Relaxed point defects in Dy2O3 (P-3m1)

Each is one defect in a periodic cell, named by the atoms that it adds and removes. Nearby atoms may have rearranged, and its site needn't be the most stable one. Unless it was free, the lattice is the bulk crystal's, which may come from another functional.

One interstitial Co atom (CoDy28O42, charge +3), loosely relaxed in r2SCAN:
71
Lattice="1.8281 -9.4989 0 -7.3122 -6.3326 -5.8077 9.1403 -3.1663 -5.8077" pbc="T T T"
Dy 3.621 -16.763 -10.458
Dy 3.735 -10.647 -10.462
Dy 1.829 -13.663 -10.166
O 3.366 -8.619 -9.678
O 0.037 -14.784 -9.552
O 1.82 -11.333 -9.568
O 0.243 -8.597 -9.576
O 3.63 -14.815 -9.547
Co 1.84 -9.493 -8.742
O 1.869 -13.692 -7.903
O 5.447 -13.717 -7.884
O 7.251 -10.555 -7.875
O 3.427 -10.382 -7.901
O 1.86 -7.676 -7.901
O -1.747 -7.384 -7.896
O 5.398 -7.447 -7.909
O -1.795 -13.682 -7.83
O 0.284 -10.388 -7.836
Dy 3.662 -14.86 -7.296
Dy 0.029 -14.755 -7.257
Dy -1.718 -11.556 -7.279
Dy 5.403 -11.59 -7.274
Dy -3.575 -8.453 -7.327
Dy 7.281 -8.453 -7.264
Dy 5.416 -5.316 -7.345
Dy 1.866 -11.724 -7.028
Dy -0.056 -8.376 -6.995
Dy 3.724 -8.415 -6.923
O 0.052 -12.621 -5.865
O -3.69 -12.693 -5.794
O 3.702 -12.591 -5.848
O 7.328 -12.647 -5.825
O -5.538 -9.543 -5.79
O -1.801 -9.506 -5.841
O 5.475 -9.524 -5.805
O 9.097 -9.516 -5.781
O -3.663 -6.35 -5.804
O 0.066 -6.308 -5.849
O 3.632 -6.32 -5.842
O 7.316 -6.348 -5.798
O 1.878 -9.452 -5.635
Dy 7.235 -4.265 -4.668
Dy -1.957 -13.797 -4.35
Dy -3.675 -10.586 -4.38
Dy 7.399 -10.574 -4.365
Dy 3.684 -4.213 -4.377
Dy -0.006 -10.58 -4.343
Dy 3.69 -10.559 -4.303
Dy -1.896 -7.381 -4.313
Dy 1.832 -7.384 -4.298
Dy 5.551 -7.367 -4.287
Dy -0.023 -4.258 -4.329
O -1.865 -11.674 -3.806
O 1.843 -11.634 -3.779
O 5.557 -11.609 -3.759
O -0.039 -8.43 -3.792
O -1.885 -5.262 -3.788
O 1.85 -5.236 -3.768
O -3.717 -8.459 -3.744
O 3.704 -8.414 -3.749
O 5.549 -5.241 -3.725
O -0.065 -10.596 -2.098
O -0.033 -4.254 -2.072
O 3.71 -4.236 -2.052
O 3.699 -10.58 -2.034
O 1.807 -7.356 -2.042
Dy -0.031 -8.467 -1.526
Dy 3.651 -8.431 -1.497
Dy 1.842 -5.225 -1.507
Dy -0.018 -2.107 -1.526
O 1.755 -9.552 -0.228

One interstitial Co atom (CoDy28O42, charge +1, atomic moments summing to 2 μB), relaxed in r2SCAN:
71
Lattice="1.8281 -9.4989 0 -7.3122 -6.3326 -5.8077 9.1403 -3.1663 -5.8077" pbc="T T T"
Dy 3.65 -16.799 -10.296
Dy 3.723 -10.599 -10.299
Dy 1.826 -13.675 -10.159
O 0.02 -14.782 -9.565
O 1.83 -11.521 -9.565
O 0.081 -8.494 -9.57
O 3.573 -8.493 -9.578
O 3.648 -14.762 -9.55
Co 1.83 -9.502 -8.714
O 1.836 -13.733 -7.875
O 5.465 -13.716 -7.858
O 3.577 -10.505 -7.855
O 1.829 -7.475 -7.862
O -1.82 -7.381 -7.889
O 5.481 -7.388 -7.885
O -1.814 -13.705 -7.841
O 7.285 -10.553 -7.838
O 0.084 -10.507 -7.847
Dy 0.001 -14.773 -7.254
Dy 3.658 -14.822 -7.265
Dy -1.782 -11.585 -7.256
Dy 5.433 -11.593 -7.253
Dy -3.637 -8.449 -7.293
Dy 5.46 -5.275 -7.289
Dy 7.31 -8.442 -7.245
Dy 1.836 -11.698 -7.127
Dy -0.063 -8.401 -7.127
Dy 3.724 -8.402 -7.125
O -3.678 -12.663 -5.8
O 0.025 -12.667 -5.814
O 3.648 -12.66 -5.82
O 7.329 -12.686 -5.807
O -5.473 -9.49 -5.807
O -1.825 -9.482 -5.816
O 5.468 -9.478 -5.807
O 9.148 -9.504 -5.797
O -3.656 -6.35 -5.799
O -0.009 -6.342 -5.81
O 3.659 -6.342 -5.82
O 7.308 -6.324 -5.795
O 1.833 -9.488 -5.685
Dy 7.244 -4.265 -4.49
Dy -1.873 -13.745 -4.359
Dy -3.656 -10.558 -4.362
Dy 7.365 -10.572 -4.363
Dy 3.659 -4.223 -4.371
Dy 0.009 -10.557 -4.344
Dy 3.661 -10.547 -4.342
Dy -1.846 -7.382 -4.322
Dy 1.827 -7.401 -4.337
Dy 5.509 -7.39 -4.326
Dy -0.01 -4.242 -4.336
O -1.84 -11.625 -3.774
O 1.836 -11.626 -3.752
O 5.512 -11.611 -3.777
O 1.835 -5.269 -3.76
O -3.662 -8.451 -3.727
O -0.019 -8.438 -3.744
O 3.674 -8.43 -3.738
O -1.848 -5.275 -3.747
O 5.487 -5.278 -3.73
O -0.018 -10.568 -2.07
O 3.677 -10.559 -2.064
O 1.822 -7.369 -2.057
O 3.677 -4.224 -2.06
O -0.007 -4.228 -2.047
Dy -0.003 -8.45 -1.466
Dy 3.647 -8.439 -1.464
Dy 1.838 -5.255 -1.472
Dy 0.002 -2.096 -1.472
O 1.825 -9.506 -0.128

One interstitial Co atom (CoDy28O42, charge -1), loosely relaxed in r2SCAN:
71
Lattice="1.8281 -9.4989 0 -7.3122 -6.3326 -5.8077 9.1403 -3.1663 -5.8077" pbc="T T T"
Dy 1.857 -13.797 -10.154
Dy -0.039 -10.536 -10.165
Dy 3.655 -16.941 -10.143
Dy 3.669 -10.943 -9.883
O 0.016 -14.776 -9.556
O 3.696 -14.822 -9.521
O 1.707 -11.693 -9.489
O -0.016 -8.431 -9.509
O 3.66 -8.494 -9.439
O -1.765 -13.656 -7.95
O 5.514 -13.715 -7.854
O -0.048 -10.553 -7.871
O 7.368 -10.502 -7.864
O -1.869 -7.379 -7.86
O 1.857 -13.759 -7.847
O 1.816 -7.413 -7.8
O 5.478 -7.401 -7.83
O 3.66 -10.643 -7.623
Dy 0.004 -14.759 -7.251
Dy -1.9 -11.551 -7.272
Dy -3.735 -8.328 -7.251
Dy 5.506 -5.285 -7.265
Dy 3.704 -14.779 -7.24
Dy 1.716 -11.655 -7.191
Dy 5.616 -11.62 -7.192
Dy -0.033 -8.458 -7.235
Dy 3.655 -8.448 -7.212
Dy 7.339 -8.4 -7.241
O -3.631 -12.478 -5.862
O 3.644 -6.255 -5.858
O 0.02 -12.684 -5.835
O 7.353 -12.626 -5.849
O 10.718 -12.632 -5.803
O -1.823 -9.516 -5.806
O 1.692 -9.534 -5.835
O 5.632 -9.491 -5.84
O 9.186 -9.469 -5.786
O -0.016 -6.357 -5.77
O -3.529 -6.266 -5.813
O 7.245 -6.317 -5.791
O 3.646 -12.775 -5.746
O -5.458 -9.582 -5.68
Co -5.597 -6.112 -5.543
Dy 3.655 -10.59 -4.53
Dy -1.845 -13.776 -4.367
Dy -3.607 -10.614 -4.37
Dy -0.009 -10.553 -4.374
Dy 7.315 -10.537 -4.361
Dy -1.786 -7.354 -4.354
Dy 1.771 -7.361 -4.431
Dy 5.553 -7.333 -4.439
Dy 3.6 -4.21 -4.371
Dy 0.013 -4.197 -4.327
O 3.666 -8.414 -4.051
O 1.821 -11.594 -3.813
O 5.502 -11.593 -3.85
O 0.001 -8.451 -3.756
O 5.43 -5.237 -3.774
O -1.802 -11.666 -3.744
O -3.509 -8.498 -3.672
O 1.81 -5.288 -3.724
O -1.813 -5.244 -3.715
O 3.669 -10.523 -2.362
O 0.022 -10.558 -2.085
O 1.812 -7.366 -2.121
O 3.606 -4.114 -2.077
O 0.032 -4.12 -2
Dy 3.691 -8.356 -1.767
Dy 0.018 -8.446 -1.455
Dy 1.838 -5.255 -1.421
Dy 0.082 -1.968 -1.427

One interstitial Co atom (CoDy28O42, atomic moments summing to 1.1 μB), loosely relaxed in r2SCAN:
71
Lattice="1.8281 -9.4989 0 -7.3122 -6.3326 -5.8077 9.1403 -3.1663 -5.8077" pbc="T T T"
Dy 3.723 -10.626 -10.354
Dy 3.66 -16.768 -10.153
Dy 1.792 -13.744 -10.18
O 1.833 -11.633 -9.764
O -0.02 -14.826 -9.575
O 3.668 -14.664 -9.558
O 3.532 -8.529 -9.571
O 0.151 -8.548 -9.536
Co 1.822 -9.763 -8.816
O 1.782 -13.701 -7.884
O 5.514 -13.65 -7.86
O 0.096 -10.593 -7.898
O 3.545 -10.586 -7.924
O -1.741 -7.423 -7.873
O 5.382 -7.415 -7.891
O -1.819 -13.721 -7.844
O 7.312 -10.532 -7.829
O 1.813 -7.162 -7.781
Dy -0.008 -14.81 -7.254
Dy -1.758 -11.604 -7.264
Dy 5.442 -11.533 -7.272
Dy -3.59 -8.466 -7.291
Dy 5.44 -5.312 -7.279
Dy 3.668 -14.635 -7.234
Dy 0.113 -8.454 -7.195
Dy 3.536 -8.446 -7.209
Dy 7.227 -8.422 -7.235
Dy 1.818 -11.687 -7.071
O -5.371 -9.497 -5.882
O -3.684 -12.682 -5.769
O 0.011 -12.668 -5.782
O 7.366 -12.652 -5.773
O 3.662 -12.62 -5.81
O -1.784 -9.539 -5.8
O 5.393 -9.502 -5.837
O 7.189 -6.392 -5.831
O -3.624 -6.333 -5.814
O 3.662 -6.26 -5.762
O 1.817 -9.451 -5.688
O 9.171 -9.539 -5.728
O -0.059 -6.269 -5.712
Dy 7.25 -4.303 -4.544
Dy -3.619 -10.523 -4.373
Dy 5.472 -7.401 -4.352
Dy 3.676 -4.232 -4.358
Dy -1.91 -13.755 -4.349
Dy 7.418 -10.624 -4.336
Dy -0.013 -10.55 -4.325
Dy 3.696 -10.534 -4.34
Dy -1.802 -7.356 -4.34
Dy 1.815 -7.348 -4.337
Dy -0.05 -4.245 -4.3
O -1.839 -11.642 -3.755
O 1.845 -11.606 -3.752
O 5.535 -11.609 -3.762
O -3.627 -8.417 -3.753
O -0.003 -8.438 -3.722
O 3.639 -8.422 -3.733
O -1.887 -5.257 -3.704
O 5.494 -5.294 -3.733
O 1.822 -5.219 -3.73
O 3.716 -10.557 -2.065
O 1.819 -7.333 -2.067
O 3.707 -4.242 -2.064
O -0.027 -10.581 -2.043
O -0.036 -4.232 -1.995
Dy 3.624 -8.426 -1.462
Dy 0.03 -2.077 -1.485
Dy 0.019 -8.442 -1.447
Dy 1.852 -5.235 -1.439
O 1.848 -9.522 -0.207

One interstitial Co atom (CoDy28O42, charge +2, atomic moments summing to 3 μB), loosely relaxed in r2SCAN:
71
Lattice="1.8281 -9.4989 0 -7.3122 -6.3326 -5.8077 9.1403 -3.1663 -5.8077" pbc="T T T"
Dy 3.745 -10.628 -10.36
Dy 3.647 -16.746 -10.341
Dy 1.816 -13.682 -10.172
O 0.012 -14.789 -9.576
O 3.652 -14.748 -9.555
O 1.829 -11.495 -9.554
O 0.129 -8.525 -9.583
O 3.519 -8.527 -9.596
Co 1.828 -9.502 -8.726
O 1.834 -13.754 -7.897
O 5.473 -13.714 -7.876
O 0.138 -10.476 -7.857
O 3.528 -10.478 -7.87
O 1.828 -7.508 -7.898
O -1.816 -7.387 -7.916
O 5.47 -7.392 -7.912
O -1.821 -13.702 -7.842
O 7.281 -10.553 -7.834
Dy -0.007 -14.779 -7.264
Dy 3.669 -14.821 -7.279
Dy -1.763 -11.577 -7.275
Dy 5.416 -11.591 -7.273
Dy -3.632 -8.457 -7.32
Dy 7.304 -8.436 -7.259
Dy 5.461 -5.278 -7.317
Dy 1.838 -11.757 -7.111
Dy -0.087 -8.375 -7.092
Dy 3.744 -8.382 -7.086
O 3.651 -12.683 -5.865
O -3.69 -12.667 -5.799
O 0.035 -12.669 -5.846
O 7.349 -12.698 -5.821
O -5.47 -9.484 -5.824
O -1.818 -9.479 -5.834
O 5.448 -9.471 -5.823
O 9.146 -9.486 -5.779
O 1.836 -9.444 -5.753
O -3.664 -6.357 -5.81
O -0.013 -6.353 -5.82
O 3.665 -6.342 -5.839
O 7.306 -6.329 -5.805
Dy 7.225 -4.288 -4.558
Dy -1.892 -13.758 -4.368
Dy -3.648 -10.557 -4.38
Dy 0.008 -10.563 -4.357
Dy 7.382 -10.578 -4.372
Dy 3.673 -10.541 -4.354
Dy 3.666 -4.235 -4.386
Dy -1.851 -7.38 -4.324
Dy 1.82 -7.402 -4.334
Dy 5.508 -7.393 -4.327
Dy -0.013 -4.252 -4.345
O -1.834 -11.634 -3.802
O 1.844 -11.625 -3.794
O 5.516 -11.617 -3.81
O -0.023 -8.444 -3.755
O -1.857 -5.273 -3.762
O 1.838 -5.273 -3.773
O -3.667 -8.45 -3.728
O 3.668 -8.429 -3.748
O 5.499 -5.279 -3.732
O -0.011 -10.574 -2.088
O 3.681 -10.559 -2.082
O -0.009 -4.231 -2.064
O 3.687 -4.231 -2.075
O 1.812 -7.378 -2.042
Dy -0.015 -8.463 -1.482
Dy 3.649 -8.44 -1.479
Dy 1.842 -5.251 -1.492
Dy 0.009 -2.101 -1.503
O 1.822 -9.559 -0.084

One interstitial Co atom (CoDy28O42, charge +4, atomic moments summing to 0.9 μB), loosely relaxed in r2SCAN:
71
Lattice="1.8281 -9.4989 0 -7.3122 -6.3326 -5.8077 9.1403 -3.1663 -5.8077" pbc="T T T"
Dy 3.572 -16.704 -10.471
Dy 1.806 -13.671 -10.168
O 3.217 -8.704 -9.744
O 1.802 -11.322 -9.585
O 0.263 -8.625 -9.603
O 0.019 -14.776 -9.54
O 3.623 -14.789 -9.536
Co 1.831 -9.496 -8.752
O 5.321 -7.493 -7.952
O 1.862 -13.692 -7.906
O 5.47 -13.728 -7.897
O 7.244 -10.54 -7.885
O 3.411 -10.363 -7.895
O 1.873 -7.683 -7.905
O -1.738 -7.378 -7.897
O -1.807 -13.661 -7.814
O 0.389 -10.326 -7.793
Dy 5.413 -5.353 -7.366
Dy 3.673 -14.826 -7.278
Dy 0.019 -14.744 -7.259
Dy 5.425 -11.606 -7.268
Dy -1.686 -11.539 -7.274
Dy -3.556 -8.464 -7.335
Dy 7.249 -8.444 -7.277
Dy 1.899 -11.753 -6.996
Dy -0.052 -8.326 -6.951
Dy 3.704 -8.423 -6.826
O 0.052 -12.603 -5.879
O 3.721 -12.635 -5.875
O -1.777 -9.506 -5.851
O 7.318 -12.622 -5.841
O -5.549 -9.561 -5.805
O 5.477 -9.544 -5.792
O 9.07 -9.505 -5.762
O 7.285 -6.37 -5.826
O -3.69 -6.34 -5.786
O 0.075 -6.287 -5.837
O 3.664 -6.309 -5.816
O -3.697 -12.717 -5.75
O 1.884 -9.433 -5.597
Dy 7.241 -4.261 -4.776
Dy -5.398 -7.55 -4.694
Dy -1.957 -13.791 -4.379
Dy -3.657 -10.601 -4.378
Dy 7.373 -10.561 -4.372
Dy 3.707 -4.223 -4.369
Dy 0.011 -10.567 -4.341
Dy 3.702 -10.556 -4.28
Dy -1.905 -7.37 -4.31
Dy 1.83 -7.374 -4.268
Dy 5.552 -7.335 -4.265
Dy -0.015 -4.276 -4.329
O -1.838 -11.682 -3.813
O 1.855 -11.645 -3.795
O 5.556 -11.623 -3.753
O -0.047 -8.418 -3.789
O -1.894 -5.248 -3.8
O 1.865 -5.229 -3.757
O -3.716 -8.471 -3.745
O 3.71 -8.409 -3.746
O 5.611 -5.201 -3.706
O -0.058 -10.598 -2.075
O -0.043 -4.272 -2.077
O 3.711 -10.588 -2.027
O 1.802 -7.351 -2.016
O 3.728 -4.25 -2.038
Dy -0.003 -2.132 -1.555
Dy -0.052 -8.45 -1.544
Dy 3.651 -8.436 -1.49
Dy 1.845 -5.212 -1.513
O 1.763 -9.575 -0.263
